Relaxed structures from a DFT study of the reaction SiH2Cl* → SiHCl* + H* (decomposition of an adsorbed fragment; the group's H moves to a surface Si atom that is three or more bonds from its site, and its Si atom bonds to a surface Si atom that is two bonds from its site) at the two atoms of one dimer (Si-SiH2Cl and Si-Cl) on otherwise clean Si(001)-2×1, with one Ge atom just under the site

They can include metastable forms and reference structures, such as a clean host or a free molecule. Learned potentials proposed many of the starting structures, and made any amorphous part.

A slab (Cl2GeH34Si112), relaxed in r2SCAN+rVV10 with the first 64 atoms held:
149
Lattice="15.3748 0 0 0 15.3748 0 0 0 25" pbc="T T F"
H 1.922 0.789 6
H 5.766 0.789 6
H 9.609 0.789 6
H 13.453 0.789 6
H 1.922 3.055 6
H 5.766 3.055 6
H 9.609 3.055 6
H 13.453 3.055 6
H 1.922 4.633 6
H 5.766 4.633 6
H 9.609 4.633 6
H 13.453 4.633 6
H 1.922 6.899 6
H 5.766 6.899 6
H 9.609 6.899 6
H 13.453 6.899 6
H 1.922 8.476 6
H 5.766 8.476 6
H 9.609 8.476 6
H 13.453 8.476 6
H 1.922 10.742 6
H 5.766 10.742 6
H 9.609 10.742 6
H 13.453 10.742 6
H 1.922 12.32 6
H 5.766 12.32 6
H 9.609 12.32 6
H 13.453 12.32 6
H 1.922 14.586 6
H 5.766 14.586 6
H 9.609 14.586 6
H 13.453 14.586 6
Si 1.922 1.922 6.968
Si 5.766 1.922 6.968
Si 9.609 1.922 6.968
Si 13.453 1.922 6.968
Si 1.922 5.766 6.968
Si 5.766 5.766 6.968
Si 9.609 5.766 6.968
Si 13.453 5.766 6.968
Si 1.922 9.609 6.968
Si 5.766 9.609 6.968
Si 9.609 9.609 6.968
Si 13.453 9.609 6.968
Si 1.922 13.453 6.968
Si 5.766 13.453 6.968
Si 9.609 13.453 6.968
Si 13.453 13.453 6.968
Si 0 1.922 8.327
Si 3.844 1.922 8.327
Si 7.687 1.922 8.327
Si 11.531 1.922 8.327
Si 0 5.766 8.327
Si 3.844 5.766 8.327
Si 7.687 5.766 8.327
Si 11.531 5.766 8.327
Si 0 9.609 8.327
Si 3.844 9.609 8.327
Si 7.687 9.609 8.327
Si 11.531 9.609 8.327
Si 0 13.453 8.327
Si 3.844 13.453 8.327
Si 7.687 13.453 8.327
Si 11.531 13.453 8.327
Si 3.872 0.002 9.686
Si 7.636 0.011 9.701
Si 11.542 0.009 9.702
Si -0.001 3.839 9.678
Si 3.879 3.834 9.669
Si 7.648 3.841 9.675
Si 11.609 3.831 9.666
Si 3.843 7.696 9.676
Si 7.622 7.686 9.678
Si 11.58 7.701 9.667
Si 15.332 7.692 9.673
Si 3.895 11.527 9.693
Si 7.662 11.528 9.701
Si 11.571 11.523 9.708
Si 15.353 11.531 9.693
Si 15.325 15.372 9.676
Si 9.641 3.821 10.89
Si 9.609 7.74 10.894
Si 1.903 15.37 10.935
Si 9.583 0.03 11.002
Si 1.946 3.854 10.962
Si 1.891 7.691 10.957
Si 1.941 11.519 10.962
Si 9.612 11.513 10.998
Si 5.754 3.822 11.112
Si 13.493 3.838 11.118
Si 5.719 7.708 11.116
Si 13.454 7.708 11.122
Si 13.437 15.356 11.132
Si 5.749 0.003 11.159
Si 5.785 11.516 11.161
Si 13.47 11.521 11.155
Si 9.699 5.776 12.102
Si 1.917 1.913 12.257
Si 9.531 1.998 12.348
Si 1.942 5.771 12.286
Si 1.926 9.607 12.292
Si 9.588 9.574 12.344
Si 1.917 13.457 12.266
Si 9.592 13.458 12.311
Si 13.516 1.911 12.516
Si 5.642 5.762 12.45
Si 13.557 5.769 12.491
Si 5.744 1.929 12.573
Si 5.715 9.591 12.584
Si 13.467 9.603 12.574
Si 5.745 13.448 12.559
Si 13.468 13.448 12.562
Ge 7.792 5.77 13.46
Si 11.508 5.819 13.647
Si 0.134 1.806 13.815
Si 11.499 1.891 13.784
Si 3.715 2.022 13.804
Si 3.704 5.743 13.822
Si 0.141 5.902 13.828
Si 0.115 9.473 13.833
Si 3.686 9.634 13.825
Si 11.417 9.639 13.817
Si 3.723 13.34 13.813
Si 11.435 13.334 13.826
Si 7.765 13.541 13.827
Si 0.121 13.551 13.812
Si 7.737 1.905 13.911
Si 7.73 9.491 13.884
Si 0.994 3.86 14.524
Si 10.603 3.878 14.513
Si 0.998 11.506 14.529
Si 2.842 15.367 14.548
Si 8.672 11.518 14.585
Si 10.455 15.321 14.553
Si 8.302 3.983 14.999
Si 8.438 7.491 15.003
Si 3.085 7.686 15.018
Si 10.825 7.651 14.951
Si 3.215 3.864 15.207
Si 3.216 11.505 15.229
Si 10.893 11.494 15.216
Si 8.257 0.008 15.257
Si 0.654 7.687 15.316
Si 0.619 15.364 15.28
H 6.183 5.76 16.357
H 3.744 7.681 16.361
Si 7.669 5.776 16.477
Cl 11.596 7.5 16.872
Cl 8.152 5.738 18.477

A slab (Cl2GeH34Si112), relaxed in r2SCAN+rVV10 with the first 64 atoms held:
149
Lattice="15.3748 0 0 0 15.3748 0 0 0 25" pbc="T T F"
H 1.922 0.789 6
H 5.766 0.789 6
H 9.609 0.789 6
H 13.453 0.789 6
H 1.922 3.055 6
H 5.766 3.055 6
H 9.609 3.055 6
H 13.453 3.055 6
H 1.922 4.633 6
H 5.766 4.633 6
H 9.609 4.633 6
H 13.453 4.633 6
H 1.922 6.899 6
H 5.766 6.899 6
H 9.609 6.899 6
H 13.453 6.899 6
H 1.922 8.476 6
H 5.766 8.476 6
H 9.609 8.476 6
H 13.453 8.476 6
H 1.922 10.742 6
H 5.766 10.742 6
H 9.609 10.742 6
H 13.453 10.742 6
H 1.922 12.32 6
H 5.766 12.32 6
H 9.609 12.32 6
H 13.453 12.32 6
H 1.922 14.586 6
H 5.766 14.586 6
H 9.609 14.586 6
H 13.453 14.586 6
Si 1.922 1.922 6.968
Si 5.766 1.922 6.968
Si 9.609 1.922 6.968
Si 13.453 1.922 6.968
Si 1.922 5.766 6.968
Si 5.766 5.766 6.968
Si 9.609 5.766 6.968
Si 13.453 5.766 6.968
Si 1.922 9.609 6.968
Si 5.766 9.609 6.968
Si 9.609 9.609 6.968
Si 13.453 9.609 6.968
Si 1.922 13.453 6.968
Si 5.766 13.453 6.968
Si 9.609 13.453 6.968
Si 13.453 13.453 6.968
Si 0 1.922 8.327
Si 3.844 1.922 8.327
Si 7.687 1.922 8.327
Si 11.531 1.922 8.327
Si 0 5.766 8.327
Si 3.844 5.766 8.327
Si 7.687 5.766 8.327
Si 11.531 5.766 8.327
Si 0 9.609 8.327
Si 3.844 9.609 8.327
Si 7.687 9.609 8.327
Si 11.531 9.609 8.327
Si 0 13.453 8.327
Si 3.844 13.453 8.327
Si 7.687 13.453 8.327
Si 11.531 13.453 8.327
Si 3.869 0.004 9.697
Si 7.631 0.005 9.698
Si 11.528 0.007 9.703
Si 15.309 -0.001 9.683
Si 3.895 3.834 9.667
Si 7.666 3.841 9.676
Si 11.607 3.832 9.666
Si 15.363 3.841 9.681
Si 3.854 7.696 9.675
Si 7.634 7.688 9.678
Si 11.574 7.702 9.665
Si 15.321 7.692 9.677
Si 3.907 11.529 9.689
Si 7.67 11.528 9.696
Si 11.568 11.522 9.705
Si 15.347 11.531 9.69
Si 1.89 -0.001 10.941
Si 1.953 3.842 10.941
Si 9.65 3.813 10.904
Si 1.895 7.69 10.943
Si 9.612 7.721 10.903
Si 1.946 11.532 10.941
Si 9.567 0.028 10.999
Si 9.613 11.507 10.998
Si 5.771 3.816 11.111
Si 13.487 3.839 11.129
Si 5.73 7.706 11.114
Si 13.443 7.701 11.13
Si 13.42 15.37 11.141
Si 5.75 0.011 11.169
Si 5.796 11.528 11.157
Si 13.466 11.527 11.154
Si 9.735 5.768 12.113
Si 1.917 1.921 12.268
Si 9.551 1.968 12.335
Si 1.935 5.765 12.266
Si 1.912 9.612 12.269
Si 9.593 9.566 12.336
Si 1.916 13.453 12.269
Si 9.594 13.455 12.298
Si 5.703 5.758 12.445
Si 13.458 1.92 12.543
Si 13.5 5.77 12.512
Si 5.778 1.939 12.593
Si 5.758 9.598 12.571
Si 13.437 9.606 12.569
Si 5.763 13.452 12.567
Si 13.442 13.454 12.561
Ge 7.842 5.756 13.472
Si 11.461 5.765 13.698
Si 0.104 1.811 13.807
Si 3.729 2.032 13.806
Si 11.426 1.982 13.792
Si 3.749 5.656 13.803
Si 0.123 5.873 13.797
Si 0.099 9.497 13.809
Si 3.724 9.72 13.805
Si 11.4 9.652 13.83
Si 3.728 13.346 13.809
Si 11.414 13.35 13.827
Si 0.101 13.556 13.806
Si 7.784 13.553 13.836
Si 7.785 1.941 13.924
Si 7.754 9.494 13.896
Si 2.846 0.002 14.542
Si 0.995 3.841 14.536
Si 2.855 7.684 14.532
Si 0.984 11.527 14.543
Si 8.689 11.53 14.591
Si 10.498 15.364 14.568
Si 10.841 7.651 14.946
Si 10.798 3.915 14.989
Si 8.406 4.006 15.012
Si 8.446 7.49 15.019
Si 10.908 11.509 15.239
Si 8.292 0.022 15.255
Si 3.218 3.845 15.266
Si 0.634 7.681 15.263
Si 3.209 11.532 15.27
Si 0.622 15.371 15.265
H 6.151 5.783 16.301
H 11.376 3.943 16.362
Si 7.635 5.756 16.464
Cl 11.618 7.542 16.871
Cl 8.038 5.754 18.487

A slab (Cl2GeH34Si112), relaxed in r2SCAN+rVV10 with the first 64 atoms held:
149
Lattice="15.3748 0 0 0 15.3748 0 0 0 25" pbc="T T F"
H 1.922 0.789 6
H 5.766 0.789 6
H 9.609 0.789 6
H 13.453 0.789 6
H 1.922 3.055 6
H 5.766 3.055 6
H 9.609 3.055 6
H 13.453 3.055 6
H 1.922 4.633 6
H 5.766 4.633 6
H 9.609 4.633 6
H 13.453 4.633 6
H 1.922 6.899 6
H 5.766 6.899 6
H 9.609 6.899 6
H 13.453 6.899 6
H 1.922 8.476 6
H 5.766 8.476 6
H 9.609 8.476 6
H 13.453 8.476 6
H 1.922 10.742 6
H 5.766 10.742 6
H 9.609 10.742 6
H 13.453 10.742 6
H 1.922 12.32 6
H 5.766 12.32 6
H 9.609 12.32 6
H 13.453 12.32 6
H 1.922 14.586 6
H 5.766 14.586 6
H 9.609 14.586 6
H 13.453 14.586 6
Si 1.922 1.922 6.968
Si 5.766 1.922 6.968
Si 9.609 1.922 6.968
Si 13.453 1.922 6.968
Si 1.922 5.766 6.968
Si 5.766 5.766 6.968
Si 9.609 5.766 6.968
Si 13.453 5.766 6.968
Si 1.922 9.609 6.968
Si 5.766 9.609 6.968
Si 9.609 9.609 6.968
Si 13.453 9.609 6.968
Si 1.922 13.453 6.968
Si 5.766 13.453 6.968
Si 9.609 13.453 6.968
Si 13.453 13.453 6.968
Si 0 1.922 8.327
Si 3.844 1.922 8.327
Si 7.687 1.922 8.327
Si 11.531 1.922 8.327
Si 0 5.766 8.327
Si 3.844 5.766 8.327
Si 7.687 5.766 8.327
Si 11.531 5.766 8.327
Si 0 9.609 8.327
Si 3.844 9.609 8.327
Si 7.687 9.609 8.327
Si 11.531 9.609 8.327
Si 0 13.453 8.327
Si 3.844 13.453 8.327
Si 7.687 13.453 8.327
Si 11.531 13.453 8.327
Si 15.309 0.001 9.682
Si 3.903 3.845 9.687
Si 7.67 3.847 9.696
Si 15.346 3.844 9.691
Si 11.569 3.851 9.705
Si 3.855 7.682 9.677
Si 7.634 7.685 9.679
Si 11.573 7.674 9.666
Si 15.322 7.683 9.676
Si 3.899 11.539 9.672
Si 7.665 11.535 9.675
Si 11.607 11.542 9.666
Si 15.366 11.535 9.68
Si 3.869 15.372 9.696
Si 7.63 15.371 9.698
Si 11.528 15.368 9.702
Si 1.89 0.004 10.939
Si 1.945 3.845 10.941
Si 1.895 7.69 10.942
Si 9.61 7.653 10.906
Si 1.954 11.537 10.943
Si 9.648 11.558 10.901
Si 9.613 3.865 10.998
Si 9.566 15.346 10.998
Si 13.419 0.006 11.139
Si 5.733 7.68 11.119
Si 13.443 7.671 11.128
Si 13.489 11.539 11.126
Si 5.778 11.551 11.12
Si 5.792 3.844 11.152
Si 13.466 3.848 11.156
Si 5.75 15.363 11.169
Si 9.702 9.606 12.12
Si 1.921 1.924 12.269
Si 9.597 1.917 12.299
Si 1.906 5.768 12.267
Si 9.604 5.804 12.331
Si 1.941 9.613 12.268
Si 9.547 13.404 12.331
Si 1.915 13.46 12.268
Si 5.742 9.616 12.478
Si 13.502 9.606 12.502
Si 13.455 13.457 12.54
Si 5.762 1.923 12.567
Si 13.444 1.92 12.562
Si 5.723 5.776 12.552
Si 13.439 5.768 12.57
Si 5.777 13.435 12.593
Si 7.863 9.623 13.493
Si 11.461 9.612 13.678
Si 0.104 1.82 13.804
Si 7.786 1.808 13.834
Si 3.731 2.031 13.812
Si 11.418 2.022 13.83
Si 3.711 5.661 13.804
Si 11.403 5.714 13.829
Si 0.098 5.88 13.81
Si 0.121 9.499 13.791
Si 3.756 9.723 13.805
Si 3.728 13.349 13.806
Si 11.421 13.393 13.786
Si 0.099 13.572 13.803
Ge 7.727 5.872 13.934
Si 7.784 13.431 13.924
Si 2.848 0.002 14.546
Si 0.991 3.85 14.538
Si 2.856 7.701 14.539
Si 0.981 11.538 14.519
Si 10.492 0.008 14.568
Si 8.708 3.81 14.617
Si 10.855 7.73 14.929
Si 8.465 7.941 15.01
Si 8.394 11.345 14.995
Si 10.794 11.453 14.974
Si 0.621 0.007 15.266
Si 3.212 3.847 15.271
Si 10.928 3.859 15.254
Si 0.631 7.697 15.267
Si 3.195 11.535 15.25
Si 8.285 15.344 15.258
H 11.366 11.424 16.35
Si 7.847 9.626 16.608
Cl 11.628 7.844 16.861
Cl 5.796 9.523 16.908
H 8.454 9.651 17.966
